Relaxed structures: Fm-3m Pt(110) on Pnma YCuS2(001)

5 cells of Pt(110) on 1 of YCuS2(001), with [001] along [010]; the film is strained by −0.1% and −3.7% in the plane and +3.2% along its normal. The learned potential PET-MAD placed the film on the substrate, for up to three pairs of terminations. DFT then relaxed up to 6 Å on each side of the interface, with the rest of the substrate held and the rest of the film rigid, and the same atoms of each slab alone.

The interface (12 Cu, 45 Pt, 24 S and 12 Y atoms), relaxed in r2SCAN+rVV10:
93
Lattice="3.9301 0 0 0 13.3977 0 0 0 44.8" pbc="T T F"
Cu 2.939 6.168 6.763
S 2.943 3.986 7.06
S 0.977 7.311 7.152
Y 0.978 4.747 8.573
Y 2.943 8.264 8.835
Cu 0.983 0.521 9.902
S 0.977 9.412 10.196
S 0.981 2.71 10.345
S 2.945 6.092 10.293
S 2.948 12.848 10.276
Cu 0.977 7.266 11.087
Y 0.982 11.582 11.82
Y 2.946 1.8 11.909
Cu 2.948 6.092 12.632
S 0.983 0.514 13.405
S 0.983 7.213 13.431
S 2.948 10.664 13.352
S 2.948 3.965 13.484
Cu 2.948 12.78 14.209
Y 2.948 8.492 14.947
Y 0.983 4.905 15.003
Cu 0.983 0.618 15.741
S 2.948 6.185 16.52
S 0.983 9.433 16.467
S 2.948 12.884 16.545
S 0.983 2.734 16.599
Cu 0.983 7.317 17.324
Y 2.948 1.793 18.118
Y 0.983 11.604 18.062
Cu 2.948 6.081 18.856
S 0.983 0.514 19.634
S 2.948 10.664 19.581
S 2.948 3.965 19.713
S 0.983 7.213 19.66
Cu 2.951 12.813 20.279
Y 0.982 4.928 21.227
Y 2.944 8.444 21.2
Cu 0.93 0.92 22.076
S 2.897 13.077 22.535
S 2.948 6.146 22.894
S 0.977 9.116 22.862
S 1.025 3.002 22.956
Y 0.945 11.655 23.66
Cu 0.971 6.919 24.307
Y 2.964 3.936 24.682
S 0.356 1.037 25.112
S 2.93 10.46 25.261
Cu 2.944 12.665 25.653
Pt 0.984 5.303 26.439
Pt 1.024 2.645 26.62
Pt 0.975 10.591 26.61
Pt 0.982 7.899 26.706
Pt 1.006 13.363 27.035
Pt 2.928 3.997 27.952
Pt 2.95 6.633 28.007
Pt 2.949 9.286 28.099
Pt 2.951 1.339 28.28
Pt 2.942 11.959 28.27
Pt 0.985 5.336 29.439
Pt 0.982 2.687 29.547
Pt 0.996 7.984 29.564
Pt 0.986 10.636 29.603
Pt 0.985 13.348 29.704
Pt 2.954 4.014 30.936
Pt 2.958 1.342 31.049
Pt 2.969 6.647 30.967
Pt 2.965 9.32 31.004
Pt 2.958 12.014 31.058
Pt 0.998 2.651 32.437
Pt 0.998 5.331 32.437
Pt 0.998 8.011 32.437
Pt 0.998 10.69 32.437
Pt 0.998 13.37 32.437
Pt 2.962 1.31 33.85
Pt 2.962 3.99 33.85
Pt 2.962 6.67 33.85
Pt 2.962 9.349 33.85
Pt 2.962 12.028 33.85
Pt 0.997 2.649 35.283
Pt 0.997 5.328 35.283
Pt 0.997 8.008 35.283
Pt 0.997 10.687 35.283
Pt 0.997 13.367 35.283
Pt 2.965 1.305 36.792
Pt 2.965 3.985 36.792
Pt 2.965 6.664 36.792
Pt 2.965 9.344 36.792
Pt 2.965 12.023 36.792
Pt 1.001 2.643 38.038
Pt 1.001 5.323 38.038
Pt 1.001 8.002 38.038
Pt 1.001 10.682 38.038
Pt 1.001 13.362 38.038

The slab of Pnma YCuS2(001) alone (12 Cu, 24 S and 12 Y atoms), relaxed in r2SCAN+rVV10:
48
Lattice="3.9301 0 0 0 13.3977 0 0 0 33.6" pbc="T T F"
Cu 2.939 6.168 7.031
S 2.943 3.986 7.328
S 0.977 7.311 7.421
Y 0.978 4.747 8.841
Y 2.943 8.264 9.103
Cu 0.983 0.521 10.17
S 0.977 9.412 10.464
S 2.948 12.848 10.544
S 0.981 2.71 10.613
S 2.945 6.092 10.561
Cu 0.977 7.266 11.355
Y 0.982 11.582 12.088
Y 2.946 1.8 12.177
Cu 2.948 6.092 12.9
S 2.948 10.664 13.62
S 0.983 0.514 13.673
S 0.983 7.213 13.699
S 2.948 3.965 13.752
Cu 2.948 12.78 14.477
Y 2.948 8.492 15.215
Y 0.983 4.905 15.271
Cu 0.983 0.618 16.009
S 0.983 9.433 16.735
S 2.948 6.185 16.788
S 2.948 12.884 16.813
S 0.983 2.734 16.867
Cu 0.983 7.317 17.592
Y 0.983 11.604 18.33
Y 2.948 1.793 18.386
Cu 2.948 6.081 19.124
S 2.948 10.664 19.849
S 0.983 0.514 19.902
S 0.983 7.213 19.928
S 2.948 3.965 19.981
Cu 2.947 12.788 20.701
Y 2.948 8.5 21.442
Y 0.983 4.892 21.505
Cu 0.984 0.557 22.241
S 0.983 9.412 22.992
S 2.949 12.787 23.032
S 0.984 2.702 23.133
S 2.948 6.155 23.072
Cu 0.983 7.212 23.425
Y 2.949 1.564 24.499
Y 0.985 11.455 24.772
S 0.984 0.601 26.192
S 2.95 10.693 26.29
Cu 2.949 12.89 26.581

The strained slab of Fm-3m Pt(110) alone (45 Pt atoms), relaxed in r2SCAN+rVV10:
45
Lattice="3.9301 0 0 0 13.3977 0 0 0 25.6" pbc="T T F"
Pt 1.008 2.662 7.242
Pt 1.008 5.342 7.242
Pt 1.008 8.022 7.242
Pt 1.008 10.701 7.242
Pt 1.008 13.381 7.242
Pt 2.973 1.324 8.48
Pt 2.973 4.003 8.48
Pt 2.973 6.683 8.48
Pt 2.973 9.362 8.481
Pt 2.973 12.042 8.48
Pt 1.007 2.666 9.978
Pt 1.007 5.345 9.978
Pt 1.007 8.024 9.978
Pt 1.007 10.704 9.978
Pt 1.007 13.384 9.978
Pt 2.972 1.327 11.383
Pt 2.972 4.007 11.382
Pt 2.972 6.687 11.382
Pt 2.972 9.366 11.383
Pt 2.972 12.046 11.382
Pt 1.007 2.669 12.805
Pt 1.007 5.348 12.805
Pt 1.007 8.028 12.805
Pt 1.007 10.707 12.805
Pt 1.007 13.387 12.805
Pt 2.971 1.328 14.218
Pt 2.971 4.007 14.218
Pt 2.971 6.687 14.218
Pt 2.971 9.366 14.218
Pt 2.971 12.046 14.218
Pt 1.006 2.666 15.651
Pt 1.006 5.345 15.651
Pt 1.006 8.025 15.651
Pt 1.006 10.704 15.651
Pt 1.006 13.384 15.651
Pt 2.974 1.323 17.16
Pt 2.974 4.002 17.16
Pt 2.974 6.681 17.16
Pt 2.974 9.361 17.16
Pt 2.974 12.041 17.16
Pt 1.01 2.661 18.405
Pt 1.01 5.34 18.405
Pt 1.01 8.02 18.405
Pt 1.01 10.699 18.405
Pt 1.01 13.379 18.405
